Relaxed crystal structures

BaZnBiAs (I4/mmm), relaxed in r2SCAN+rVV10:
{"group": "I4/mmm", "cell": {"a": 4.418, "c": 23.024}, "sites": [["Ba", "4e", 0, 0, 0.1262], ["Zn", "4d", 0, 0.5, 0.25], ["Bi", "4c", 0, 0.5, 0], ["As", "4e", 0, 0, 0.3103]]}
